Relaxed point defects in Cu4Al4Si7Se18 (C2)

Each is one defect in a periodic cell, named by the atoms that it adds and removes. Nearby atoms may have rearranged, and its site needn't be the most stable one. Unless it was free, the lattice is the bulk crystal's, which may come from another functional.

Cu in place of one Se atom (Al8Cu9Se35Si14, charge +1), loosely relaxed in r2SCAN+rVV10:
66
Lattice="0 -10.6926 0 -10.9852 0 -0.0092 2.7306 0 -13.271" pbc="T T T"
Si 2.69 -10.686 -13.265
Se -5.488 -8.114 -13.254
Si -2.774 -5.369 -13.262
Se 0.094 -2.819 -13.192
Si -6.875 -9.335 -11.863
Si -4.184 -6.767 -11.903
Si -1.33 -4.04 -11.843
Si 1.33 -1.405 -11.845
Se -5.486 -0.127 -10.769
Se -2.777 -8.125 -10.71
Se 0.058 -5.493 -10.702
Se -5.517 -5.339 -10.691
Se -2.76 -2.661 -10.663
Se -8.267 -7.956 -10.629
Se -8.254 -2.746 -10.625
Se -0.025 -0.015 -10.618
Cu -4.209 -9.445 -9.319
Al -1.442 -6.714 -9.301
Cu -4.106 -4.079 -9.261
Cu 1.398 -9.399 -9.206
Al -6.749 -6.744 -9.207
Cu 1.304 -4.075 -9.226
Al -1.313 -1.438 -9.168
Al -6.93 -1.29 -9.246
Se -0.152 -8.085 -7.852
Se -8.218 -5.413 -7.851
Se -5.447 -2.639 -7.893
Se -2.875 -0.116 -7.885
Se -8.236 -10.679 -7.72
Se -5.329 -8.071 -7.726
Se -2.799 -5.44 -7.743
Se 0.047 -2.765 -7.7
Si -6.83 -4.008 -6.681
Si -1.713 -9.297 -6.553
Si -6.816 -9.379 -6.49
Si -1.367 -4.077 -6.481
Cu -3.254 -7.373 -6.256
Se -0.045 -10.596 -5.583
Se -5.377 -5.296 -5.431
Se -8.251 -2.72 -5.424
Se -5.373 -10.656 -5.271
Se -8.243 -8.009 -5.342
Se -0.064 -5.518 -5.301
Se -2.77 -2.689 -5.324
Cu -3.4 -8.96 -4.501
Al -1.745 -6.89 -4.123
Al -1.24 -1.296 -4.069
Cu -9.752 -9.394 -3.977
Al -6.744 -6.659 -4.029
Cu -9.562 -4.122 -3.972
Al -6.888 -1.368 -3.961
Cu -4.18 -3.968 -3.828
Se -5.186 -8.105 -2.889
Se -2.774 -10.644 -2.8
Se -8.281 -10.666 -2.587
Se -0.087 -7.908 -2.645
Se -0.014 -2.74 -2.607
Se -8.207 -5.504 -2.535
Se -2.706 -5.318 -2.543
Se -5.456 -2.525 -2.433
Si -1.422 -9.337 -1.444
Si -4.068 -6.74 -1.389
Si -6.891 -3.991 -1.381
Si -9.61 -1.399 -1.372
Se -2.86 -8.196 -0.048
Se -8.374 -2.837 -0.046

Al in place of one Cu atom (Al9Cu7Se36Si14, charge +2), loosely relaxed in r2SCAN+rVV10:
66
Lattice="0 -10.6926 0 -10.9852 0 -0.0092 2.7306 0 -13.271" pbc="T T T"
Si 2.723 -10.669 -13.231
Se -5.34 -8.165 -13.22
Si -2.753 -5.341 -13.238
Se 0.089 -2.77 -13.224
Si -6.807 -9.329 -11.868
Si -4.132 -6.748 -11.857
Si -1.339 -3.963 -11.863
Si 1.339 -1.389 -11.865
Se -8.26 -7.902 -10.788
Se -2.783 -2.544 -10.759
Se 0.002 -10.652 -10.684
Se 0.043 -5.435 -10.748
Se -5.484 -5.336 -10.667
Se -8.235 -2.745 -10.682
Se -5.44 -0.104 -10.73
Se -2.729 -8.089 -10.647
Cu -4.197 -9.375 -9.261
Cu 1.466 -9.336 -9.326
Al -6.795 -6.778 -9.265
Al -1.429 -6.615 -9.277
Cu -4.034 -3.996 -9.314
Cu 1.294 -4.029 -9.278
Al -1.317 -1.368 -9.269
Al -6.945 -1.279 -9.288
Se 0.048 -7.961 -7.928
Se -8.264 -5.397 -7.907
Se -5.476 -2.635 -7.917
Se -2.752 -0.026 -7.881
Se -5.446 -8.043 -7.75
Se -2.793 -5.33 -7.774
Se 0.061 -2.663 -7.78
Se -8.308 -0.004 -7.798
Si -6.82 -4.065 -6.762
Si -1.344 -9.33 -6.722
Si -6.881 -9.384 -6.582
Si -1.409 -3.947 -6.622
Se 0.095 -10.638 -5.49
Se -2.784 -8.016 -5.5
Se -5.396 -5.303 -5.479
Se -8.273 -2.662 -5.486
Se 0.013 -5.404 -5.368
Se -5.469 -0.052 -5.361
Se -8.267 -8.016 -5.342
Se -2.788 -2.646 -5.34
Al -6.73 -6.691 -4.088
Al -1.334 -1.202 -4.093
Cu -4.02 -9.383 -3.979
Al -9.558 -4.031 -4.01
Cu -9.706 -9.326 -3.901
Al -1.473 -6.8 -3.938
Cu -4.193 -3.984 -3.893
Al -6.893 -1.334 -3.945
Se -5.489 -8.074 -2.6
Se -8.252 -5.455 -2.586
Se -2.742 -5.322 -2.552
Se -0.008 -2.699 -2.626
Se -8.246 -10.65 -2.541
Se 0.027 -7.899 -2.451
Se -5.463 -2.547 -2.467
Se -2.756 -0.108 -2.533
Si -1.419 -9.325 -1.354
Si -4.097 -6.736 -1.353
Si -6.878 -3.952 -1.342
Si -9.561 -1.361 -1.321
Se -2.885 -8.17 -0.007
Se -8.405 -2.866 -0.016

Al in place of one Se atom (Al9Cu8Se35Si14, charge +1), loosely relaxed in r2SCAN+rVV10:
66
Lattice="0 -10.6926 0 -10.9852 0 -0.0092 2.7306 0 -13.271" pbc="T T T"
Se -5.371 -8.168 -13.265
Se -0.175 -8.217 -13.256
Si -2.805 -5.319 -13.236
Se 0.108 -2.768 -13.226
Si -6.805 -9.364 -11.91
Si -4.171 -6.748 -11.898
Si -1.313 -4.011 -11.892
Si 1.384 -1.423 -11.858
Se 0.101 -5.453 -10.779
Se -5.451 -0.168 -10.79
Se -2.759 -8.095 -10.699
Se -8.172 -7.958 -10.709
Se -5.512 -5.319 -10.7
Se -2.736 -2.71 -10.657
Se -8.222 -2.769 -10.612
Se 0.041 -0.069 -10.609
Cu -4.147 -9.5 -9.365
Al -1.344 -6.699 -9.368
Cu 1.565 -9.449 -9.332
Al -6.729 -6.726 -9.232
Cu -4.081 -4.122 -9.232
Cu 1.323 -4.093 -9.226
Al -1.23 -1.551 -9.211
Al -6.89 -1.308 -9.246
Se 0.099 -8.036 -8.066
Se -2.777 -0.213 -8.019
Se -5.42 -2.671 -7.87
Se -5.306 -8.134 -7.772
Se -8.199 -5.44 -7.844
Se -8.198 -10.69 -7.722
Se -2.773 -5.536 -7.729
Se 0.06 -2.847 -7.653
Si -1.549 -9.259 -6.986
Si -6.824 -4.023 -6.662
Si -6.815 -9.378 -6.467
Si -1.386 -4.111 -6.419
Al -3.248 -7.592 -6.231
Se -0.08 -10.494 -5.643
Se -5.401 -5.343 -5.396
Se -8.243 -2.713 -5.439
Se -8.246 -7.995 -5.343
Se -2.81 -2.699 -5.324
Se -5.326 -10.583 -5.237
Se -0.171 -5.595 -5.218
Al -1.316 -1.166 -4.151
Cu -3.734 -8.768 -4.141
Cu -9.805 -9.331 -3.99
Al -6.817 -6.633 -3.955
Cu -9.635 -4.091 -4.014
Al -6.876 -1.354 -3.972
Al -1.883 -6.903 -3.901
Cu -4.176 -4.016 -3.81
Se -2.818 -10.579 -2.762
Se -8.313 -10.646 -2.651
Se -0.076 -2.643 -2.71
Se -5.47 -8.061 -2.588
Se -0.103 -7.887 -2.554
Se -8.304 -5.435 -2.532
Se -2.761 -5.285 -2.373
Se -5.473 -2.533 -2.441
Si -1.445 -9.324 -1.386
Si -6.938 -3.969 -1.386
Si -9.639 -1.38 -1.437
Si -4.143 -6.726 -1.275
Se -8.423 -2.796 -0.072
Si -0.019 -10.689 -0.007

Al in place of one Se atom (Al9Cu8Se35Si14, charge +3), relaxed in r2SCAN+rVV10:
66
Lattice="0 -10.6926 0 -10.9852 0 -0.0092 2.7306 0 -13.271" pbc="T T T"
Se -5.498 -8.123 -13.257
Si -2.769 -5.378 -13.264
Se 0.087 -2.832 -13.191
Si -6.886 -9.35 -11.879
Si -4.189 -6.776 -11.928
Si -1.328 -4.057 -11.842
Si 1.331 -1.427 -11.849
Se -2.782 -8.162 -10.754
Se -5.485 -0.121 -10.765
Se -8.3 -7.961 -10.659
Se 0.036 -5.513 -10.669
Se -5.524 -5.328 -10.737
Se -2.772 -2.673 -10.679
Se -8.248 -2.764 -10.63
Se -0.032 -0.027 -10.632
Cu -4.138 -9.487 -9.325
Al -1.457 -6.796 -9.331
Al -6.824 -6.678 -9.295
Cu -4.137 -4.067 -9.299
Al -6.933 -1.296 -9.269
Cu 1.383 -9.404 -9.221
Cu 1.306 -4.084 -9.233
Al -1.311 -1.463 -9.204
Se -5.427 -2.625 -7.896
Se -2.863 -0.16 -7.871
Se -5.42 -8.111 -7.826
Se -0.152 -8.096 -7.823
Se -8.249 -5.428 -7.833
Se -2.81 -5.418 -7.781
Se -8.247 -10.68 -7.74
Se 0.021 -2.799 -7.709
Si -6.853 -3.979 -6.762
Si -1.573 -9.452 -6.571
Si -6.863 -9.413 -6.458
Si -1.368 -4.059 -6.432
Al -3.936 -6.957 -6.215
Se 0.073 -0.012 -5.577
Se -8.279 -8.008 -5.351
Se -8.207 -2.738 -5.419
Se -5.352 -10.632 -5.291
Se -0.035 -5.527 -5.316
Se -5.452 -5.251 -5.296
Se -2.783 -2.677 -5.309
Cu -3.253 -8.74 -4.675
Al -1.219 -1.311 -4.053
Cu -9.71 -9.448 -3.967
Cu -9.56 -4.105 -3.971
Al -1.58 -6.805 -3.947
Al -6.821 -6.736 -3.934
Al -6.841 -1.367 -3.947
Cu -4.074 -3.964 -3.761
Se -2.748 -10.508 -2.943
Se -5.138 -8.115 -2.918
Se -8.23 -10.681 -2.564
Se 0.018 -7.955 -2.579
Se -0.019 -2.751 -2.584
Se -8.232 -5.485 -2.506
Se -2.654 -5.298 -2.433
Se -5.421 -2.532 -2.421
Si -1.41 -9.351 -1.43
Si -4.058 -6.76 -1.361
Si -6.877 -3.98 -1.366
Si -9.58 -1.416 -1.37
Se -2.859 -8.226 -0.041
Se -8.351 -2.83 -0.025
Si -0.033 -0.035 -0.001

Al in place of one Se atom (Al9Cu8Se35Si14, charge -1), loosely relaxed in r2SCAN+rVV10:
66
Lattice="0 -10.6926 0 -10.9852 0 -0.0092 2.7306 0 -13.271" pbc="T T T"
Se -5.377 -8.153 -13.269
Se 0.118 -2.807 -13.257
Al 0.018 -8.068 -12.709
Si -6.841 -9.341 -11.938
Si -4.16 -6.698 -11.948
Si -1.375 -3.957 -11.924
Si 1.37 -1.377 -11.942
Se -8.233 -7.876 -10.801
Se 0.02 -5.397 -10.753
Se -2.785 -2.524 -10.79
Se -5.468 -0.085 -10.754
Se -0.01 -10.676 -10.733
Se -2.763 -8.073 -10.732
Se -5.493 -5.318 -10.705
Se -8.242 -2.717 -10.69
Cu 1.453 -9.328 -9.389
Cu -4.028 -3.987 -9.361
Cu -4.194 -9.375 -9.301
Al -6.759 -6.754 -9.264
Al -1.442 -6.64 -9.306
Cu 1.311 -4.009 -9.278
Al -1.296 -1.421 -9.268
Al -6.941 -1.273 -9.287
Se 0.025 -7.996 -7.969
Se -5.472 -2.652 -7.961
Se -8.237 -5.39 -7.929
Se -2.741 -0.028 -7.925
Se -8.306 -10.656 -7.835
Se -5.422 -8.044 -7.765
Se -2.805 -5.345 -7.836
Se 0.041 -2.707 -7.763
Si -1.36 -9.346 -6.697
Si -6.845 -4.022 -6.711
Si -6.88 -9.364 -6.576
Si -1.386 -4.051 -6.563
Se 0.064 -10.665 -5.483
Se -2.782 -8.035 -5.474
Se -5.417 -5.329 -5.485
Se -8.291 -2.695 -5.529
Se -8.263 -7.993 -5.367
Se 0.001 -5.424 -5.357
Se -2.774 -2.682 -5.362
Se -5.485 -0.055 -5.394
Cu -4.052 -9.409 -3.985
Al -6.765 -6.656 -4.006
Cu -9.538 -4.052 -4.016
Al -6.942 -1.406 -4.03
Al -1.318 -1.286 -4.023
Cu -9.697 -9.323 -3.936
Al -1.439 -6.758 -3.931
Cu -4.182 -4.022 -3.91
Se -8.243 -10.684 -2.602
Se -5.497 -8.099 -2.6
Se -8.26 -5.451 -2.574
Se 0.003 -2.73 -2.636
Se -2.803 -0.162 -2.57
Se 0.041 -7.909 -2.474
Se -2.769 -5.359 -2.524
Se -5.483 -2.561 -2.526
Si -6.922 -3.976 -1.405
Si -9.601 -1.395 -1.393
Si -1.514 -9.296 -1.333
Si -4.075 -6.829 -1.243
Si -0.003 -10.674 -0.074
Si -5.515 -5.306 -0.059
Se -8.361 -2.803 -0.057

Al in place of one Se atom (Al9Cu8Se35Si14, charge -3), loosely relaxed in r2SCAN+rVV10:
66
Lattice="0 -10.6926 0 -10.9852 0 -0.0092 2.7306 0 -13.271" pbc="T T T"
Se -5.459 -8.103 -13.183
Si -2.768 -5.296 -13.201
Se -5.366 -2.617 -13.213
Si 1.651 -1.489 -12.125
Si -1.33 -3.795 -11.998
Si -4.172 -6.697 -11.907
Si -6.891 -9.261 -11.828
Se 0.05 -0.223 -10.93
Se -0.031 -5.421 -10.755
Se -2.793 -8.054 -10.672
Se -8.351 -7.89 -10.698
Se -5.566 -5.329 -10.684
Se -5.526 -0.061 -10.691
Se -8.166 -2.772 -10.616
Se -2.943 -2.589 -10.646
Cu 1.322 -9.51 -9.44
Al -1.324 -1.469 -9.369
Cu -4.212 -9.361 -9.258
Al -1.456 -6.591 -9.314
Cu 1.237 -4.027 -9.3
Al -6.865 -6.721 -9.235
Cu -4.177 -4.03 -9.228
Al -6.978 -1.279 -9.216
Se -0.023 -8.062 -8.033
Se -2.734 -0.052 -7.979
Se -8.323 -5.37 -7.885
Se -8.381 -10.685 -7.773
Se -5.515 -8.047 -7.774
Se -2.842 -5.358 -7.796
Se -5.564 -2.652 -7.832
Se 0.003 -2.686 -7.777
Si -1.377 -9.384 -6.725
Si -6.952 -9.359 -6.555
Si -6.971 -4.005 -6.623
Si -1.454 -4 -6.572
Se -2.848 -8.049 -5.554
Se -0.044 -5.47 -5.469
Se -5.493 -5.344 -5.48
Se -0.022 -10.664 -5.441
Se -2.844 -2.617 -5.408
Se -5.542 -0.058 -5.393
Se -8.303 -7.965 -5.326
Se -8.42 -2.799 -5.324
Al -1.493 -6.767 -4.056
Cu -4.1 -9.375 -4.041
Al -6.801 -6.633 -3.953
Cu -4.213 -3.987 -3.99
Al -6.987 -1.419 -3.987
Cu -9.702 -9.357 -3.93
Al -1.311 -1.339 -3.876
Cu -9.774 -4.26 -3.822
Se -8.147 -10.597 -2.596
Se -5.494 -8.092 -2.587
Se -2.809 -5.356 -2.629
Se -0.036 -7.904 -2.541
Se -8.244 -5.49 -2.47
Se -5.473 -2.587 -2.534
Se -2.886 -0.024 -2.529
Al -0.041 -2.885 -2.394
Si -1.434 -9.354 -1.39
Si -9.521 -1.354 -1.382
Si -4.141 -6.722 -1.335
Si -6.898 -3.974 -1.328
Se -1.618 -3.004 -0.435
Si -10.833 -10.588 -0.037
Se -2.811 -8.088 -0.013

Al in place of one Se atom (Al9Cu8Se35Si14, charge +2, atomic moments summing to 0.6 μB), loosely relaxed in r2SCAN+rVV10:
66
Lattice="0 -10.6926 0 -10.9852 0 -0.0092 2.7306 0 -13.271" pbc="T T T"
Se -5.488 -8.122 -13.258
Si -2.782 -5.381 -13.263
Se 0.121 -2.845 -13.19
Si -6.879 -9.343 -11.875
Si -4.189 -6.775 -11.914
Si -1.316 -4.073 -11.858
Si 1.339 -1.418 -11.848
Se -5.472 -0.109 -10.766
Se -2.786 -8.154 -10.73
Se 0.049 -5.531 -10.685
Se -5.528 -5.332 -10.722
Se -2.763 -2.685 -10.722
Se -8.28 -7.963 -10.646
Se -8.238 -2.752 -10.623
Se -0.021 -0.028 -10.633
Cu -4.151 -9.471 -9.295
Al -1.439 -6.794 -9.307
Al -6.785 -6.713 -9.26
Cu -4.129 -4.054 -9.307
Al -6.919 -1.281 -9.263
Cu 1.364 -9.382 -9.214
Cu 1.325 -4.105 -9.248
Al -1.307 -1.486 -9.233
Se -5.438 -2.638 -7.891
Se -2.854 -0.219 -7.926
Se -8.236 -10.662 -7.753
Se -5.36 -8.079 -7.756
Se -0.169 -8.113 -7.808
Se -8.233 -5.441 -7.836
Se -2.814 -5.406 -7.783
Se 0.049 -2.795 -7.742
Si -6.866 -3.983 -6.738
Si -1.632 -9.491 -6.556
Si -6.846 -9.405 -6.466
Si -1.352 -4.045 -6.471
Al -3.795 -6.93 -6.083
Se 0.079 -0.045 -5.602
Se -8.241 -2.72 -5.429
Se -5.368 -10.642 -5.28
Se -8.269 -8.014 -5.342
Se -0.058 -5.506 -5.314
Se -5.454 -5.244 -5.297
Se -2.771 -2.692 -5.309
Cu -3.192 -8.816 -4.688
Al -1.202 -1.308 -4.063
Cu -9.754 -9.433 -3.982
Al -1.708 -6.761 -4.015
Cu -9.569 -4.102 -3.975
Al -6.866 -1.365 -3.956
Al -6.826 -6.722 -3.926
Cu -4.068 -3.979 -3.755
Se -2.745 -10.538 -2.928
Se -5.164 -8.11 -2.907
Se -8.259 -10.668 -2.583
Se -0.055 -7.917 -2.646
Se -0.019 -2.752 -2.576
Se -8.256 -5.48 -2.494
Se -2.664 -5.286 -2.377
Se -5.438 -2.526 -2.429
Si -1.408 -9.338 -1.452
Si -4.085 -6.762 -1.36
Si -6.884 -3.981 -1.372
Si -9.589 -1.404 -1.373
Se -2.87 -8.238 -0.053
Se -8.352 -2.819 -0.032
Si -0.032 -0.016 -0.004

Al in place of one Se atom (Al9Cu8Se35Si14, charge -2, atomic moments summing to 0.4 μB), relaxed in r2SCAN+rVV10:
66
Lattice="0 -10.6926 0 -10.9852 0 -0.0092 2.7306 0 -13.271" pbc="T T T"
Se -5.442 -8.116 -13.204
Si -2.766 -5.3 -13.186
Se -5.333 -2.594 -13.184
Si 1.661 -1.509 -12.107
Si -1.329 -3.803 -11.973
Si -4.174 -6.712 -11.902
Si -6.869 -9.257 -11.829
Se 0.058 -0.236 -10.938
Se -0.027 -5.439 -10.754
Se -2.789 -8.071 -10.678
Se -8.351 -7.896 -10.719
Se -5.571 -5.334 -10.696
Se -5.521 -0.062 -10.682
Se -8.159 -2.783 -10.604
Se -2.941 -2.612 -10.633
Cu 1.322 -9.502 -9.448
Al -1.322 -1.473 -9.374
Cu -4.216 -9.351 -9.251
Al -1.453 -6.617 -9.315
Cu 1.236 -4.041 -9.301
Al -6.871 -6.726 -9.245
Cu -4.188 -4.055 -9.224
Al -6.975 -1.276 -9.209
Se -0.014 -8.065 -8.009
Se -2.729 -0.053 -7.988
Se -8.333 -5.381 -7.881
Se -8.376 -10.669 -7.78
Se -5.514 -8.03 -7.77
Se -2.854 -5.393 -7.796
Se -5.565 -2.663 -7.829
Se -0.006 -2.704 -7.781
Si -1.376 -9.397 -6.725
Si -6.948 -9.346 -6.556
Si -6.977 -4.012 -6.636
Si -1.477 -4.014 -6.604
Se -2.849 -8.075 -5.545
Se -5.527 -5.345 -5.46
Se -2.894 -2.629 -5.455
Se -0.004 -0.002 -5.454
Se -0.074 -5.405 -5.396
Se -8.406 -2.715 -5.377
Se -5.526 -0.035 -5.391
Se -8.324 -7.973 -5.32
Cu -4.096 -9.377 -3.987
Al -1.512 -6.793 -4.05
Cu -4.229 -3.989 -3.988
Al -6.958 -1.393 -3.99
Al -1.349 -1.405 -4.004
Cu -9.711 -9.381 -3.928
Al -6.86 -6.616 -3.942
Cu -9.714 -4.131 -3.895
Se -8.132 -10.581 -2.591
Se -5.517 -8.056 -2.581
Se -2.814 -5.36 -2.64
Se -2.828 -0.08 -2.551
Se -0.031 -7.915 -2.545
Se -8.307 -5.406 -2.451
Se -5.462 -2.573 -2.529
Al -0.06 -2.796 -2.337
Si -1.419 -9.371 -1.399
Si -4.141 -6.713 -1.325
Si -6.877 -3.956 -1.316
Si -9.443 -1.336 -1.335
Se -1.61 -3.048 -0.425
Si -10.831 -10.596 -0.024
Se -2.834 -8.133 -0.036

Si in place of one Cu atom (Al8Cu7Se36Si15, charge +1), relaxed in r2SCAN+rVV10:
66
Lattice="0 -10.6926 0 -10.9852 0 -0.0092 2.7306 0 -13.271" pbc="T T T"
Se -5.671 -2.788 -13.274
Se 0.144 -2.841 -13.252
Se -5.366 -8.141 -13.239
Si -2.764 -5.336 -13.242
Si -6.826 -9.337 -11.906
Si -4.146 -6.741 -11.868
Si -1.315 -3.989 -11.884
Si 1.338 -1.396 -11.906
Se -8.276 -7.933 -10.779
Se -2.768 -2.554 -10.811
Se -5.447 -0.087 -10.754
Se -0.017 -10.673 -10.723
Se -2.745 -8.084 -10.655
Se 0.036 -5.454 -10.723
Se -5.515 -5.348 -10.679
Se -8.249 -2.743 -10.697
Cu -4.029 -3.999 -9.38
Cu -4.207 -9.371 -9.273
Cu 1.442 -9.383 -9.333
Al -6.794 -6.814 -9.273
Al -1.452 -6.622 -9.258
Cu 1.26 -3.999 -9.287
Al -1.327 -1.379 -9.292
Al -6.945 -1.278 -9.326
Se -8.223 -5.339 -7.967
Se -5.422 -2.599 -7.987
Se 0.025 -8 -7.941
Se -2.762 -0.034 -7.91
Se -2.838 -5.314 -7.797
Se 0.023 -2.661 -7.778
Se -8.323 -0.06 -7.81
Se -5.47 -8.078 -7.741
Si -6.771 -3.99 -6.805
Si -1.362 -9.358 -6.706
Si -6.884 -9.463 -6.581
Si -1.473 -3.922 -6.61
Se 0.059 -10.662 -5.477
Se -2.824 -8.045 -5.505
Se -5.413 -5.294 -5.479
Se -8.3 -2.713 -5.506
Se -8.254 -8.097 -5.353
Se -0.126 -5.377 -5.372
Se -5.487 -0.124 -5.353
Se -2.813 -2.601 -5.322
Si -8.74 -4.997 -4.882
Al -6.788 -6.679 -4.06
Cu -4.043 -9.427 -3.989
Al -1.264 -1.291 -3.989
Cu -9.721 -9.361 -3.901
Al -1.512 -6.813 -3.945
Cu -4.21 -3.976 -3.907
Al -6.955 -1.365 -3.922
Se 0.137 -2.762 -2.758
Se -5.496 -8.092 -2.626
Se -2.771 -5.329 -2.563
Se -8.255 -10.648 -2.519
Se 0.007 -7.901 -2.474
Se -8.251 -5.415 -2.5
Se -5.481 -2.547 -2.464
Se -2.761 -0.12 -2.533
Si -1.435 -9.333 -1.372
Si -4.13 -6.741 -1.374
Si -9.646 -1.412 -1.406
Si -6.901 -3.922 -1.3
Si -0.014 -10.683 -0.003
Se -2.886 -8.148 -0.026

Si in place of one Cu atom (Al8Cu7Se36Si15, charge +3), loosely relaxed in r2SCAN+rVV10:
66
Lattice="0 -10.6926 0 -10.9852 0 -0.0092 2.7306 0 -13.271" pbc="T T T"
Si 2.695 -10.69 -13.238
Se -5.359 -8.166 -13.237
Si -2.773 -5.366 -13.249
Se 0.049 -2.759 -13.245
Si -6.818 -9.348 -11.884
Si -4.146 -6.77 -11.862
Si -1.361 -3.966 -11.879
Si 1.311 -1.404 -11.873
Se -8.28 -7.94 -10.793
Se 0.031 -5.445 -10.785
Se -2.812 -2.561 -10.762
Se -0.012 -10.646 -10.7
Se -2.733 -8.109 -10.662
Se -5.485 -5.356 -10.658
Se -8.249 -2.768 -10.717
Se -5.445 -0.12 -10.749
Cu -4.206 -9.388 -9.281
Cu 1.45 -9.364 -9.306
Al -6.805 -6.815 -9.284
Al -1.43 -6.626 -9.306
Cu 1.286 -4.053 -9.309
Cu -4.036 -4.02 -9.299
Al -1.341 -1.358 -9.298
Al -6.962 -1.301 -9.326
Se 0.04 -7.954 -7.924
Se -8.296 -5.435 -7.934
Se -5.509 -2.653 -7.919
Se -2.766 -0.028 -7.886
Se -5.456 -8.067 -7.759
Se -2.777 -5.35 -7.762
Se 0.067 -2.654 -7.828
Se -8.32 -0.059 -7.796
Si -6.842 -4.116 -6.812
Si -1.358 -9.33 -6.735
Si -1.411 -3.911 -6.674
Si -6.892 -9.417 -6.608
Se 0.092 -10.641 -5.514
Se -2.785 -8.017 -5.488
Se -5.419 -5.308 -5.499
Se -8.346 -2.68 -5.48
Se -8.292 -8.055 -5.373
Se -2.802 -2.665 -5.362
Se -5.491 -0.088 -5.375
Se 0.078 -5.366 -5.347
Al -6.75 -6.727 -4.151
Al -1.362 -1.193 -4.152
Cu -4.05 -9.404 -3.983
Si -9.556 -4.018 -4.028
Cu -9.724 -9.339 -3.908
Al -1.474 -6.821 -3.911
Cu -4.202 -4.009 -3.911
Al -6.911 -1.326 -3.929
Se -8.323 -5.438 -2.651
Se 0.019 -2.747 -2.683
Se -5.532 -8.074 -2.615
Se -2.748 -5.326 -2.559
Se -8.262 -10.647 -2.534
Se -5.477 -2.57 -2.49
Se -2.76 -0.142 -2.548
Se 0.031 -7.913 -2.441
Si -1.429 -9.344 -1.369
Si -4.115 -6.744 -1.373
Si -6.887 -3.951 -1.346
Si -9.553 -1.368 -1.313
Se -2.914 -8.195 -0.04
Se -8.424 -2.895 -0.021

Si in place of one Cu atom (Al8Cu7Se36Si15, charge -1), loosely relaxed in r2SCAN+rVV10:
66
Lattice="0 -10.6926 0 -10.9852 0 -0.0092 2.7306 0 -13.271" pbc="T T T"
Se -5.45 -8.094 -13.261
Se -5.597 -2.917 -13.256
Si -8.255 -0.015 -13.258
Se 0.048 -2.701 -13.24
Si -6.871 -9.303 -11.901
Si -4.189 -6.704 -11.913
Si -1.385 -3.91 -11.906
Si 1.339 -1.378 -11.858
Se -8.3 -7.864 -10.808
Se 0.021 -5.354 -10.806
Se -2.789 -2.466 -10.785
Se -5.502 -0.096 -10.789
Se 0.004 -10.656 -10.657
Se -2.766 -8.044 -10.734
Se -5.518 -5.311 -10.677
Se -8.249 -2.741 -10.666
Cu -4.161 -9.428 -9.362
Al -1.477 -6.537 -9.373
Cu -4.059 -3.924 -9.383
Cu 1.442 -9.292 -9.325
Al -6.833 -6.752 -9.276
Cu 1.284 -4.032 -9.253
Al -6.97 -1.255 -9.276
Al -1.343 -1.337 -9.216
Se -0.056 -7.874 -8.078
Se -5.487 -2.617 -7.956
Se -2.787 -10.689 -7.87
Se -5.429 -8.068 -7.888
Se -8.258 -5.401 -7.893
Se -2.794 -5.238 -7.861
Se -8.297 -10.626 -7.801
Se 0.05 -2.641 -7.78
Si -6.827 -4.027 -6.716
Si -6.794 -9.369 -6.579
Si -1.492 -9.113 -6.648
Si -1.376 -3.967 -6.573
Se -3.085 -7.783 -5.58
Se -5.353 -5.31 -5.537
Se -8.249 -2.743 -5.502
Se -0.019 -5.372 -5.366
Se -8.129 -8.069 -5.308
Se -2.735 -2.63 -5.295
Se -5.467 -0.094 -5.349
Si 0.199 -8.995 -5.049
Se 0.637 -0.515 -5.008
Al -1.589 -6.697 -4.092
Al -6.685 -6.628 -4.057
Cu -4.004 -9.363 -4.048
Cu -9.56 -4.034 -3.963
Al -7.005 -1.358 -3.958
Cu -4.179 -4.013 -3.914
Al -1.162 -1.45 -3.878
Se -0.161 -8.145 -2.747
Se -5.455 -8.084 -2.597
Se -8.218 -5.491 -2.61
Se -2.793 -0.171 -2.624
Se -2.736 -5.319 -2.5
Se -5.492 -2.582 -2.528
Se 0.021 -2.907 -2.366
Se -8.16 -0.007 -2.364
Si -1.505 -9.445 -1.367
Si -6.909 -4.01 -1.422
Si -4.106 -6.746 -1.339
Si -9.541 -1.438 -1.305
Se -2.898 -8.211 -0.004
Si -5.507 -5.314 -0.005
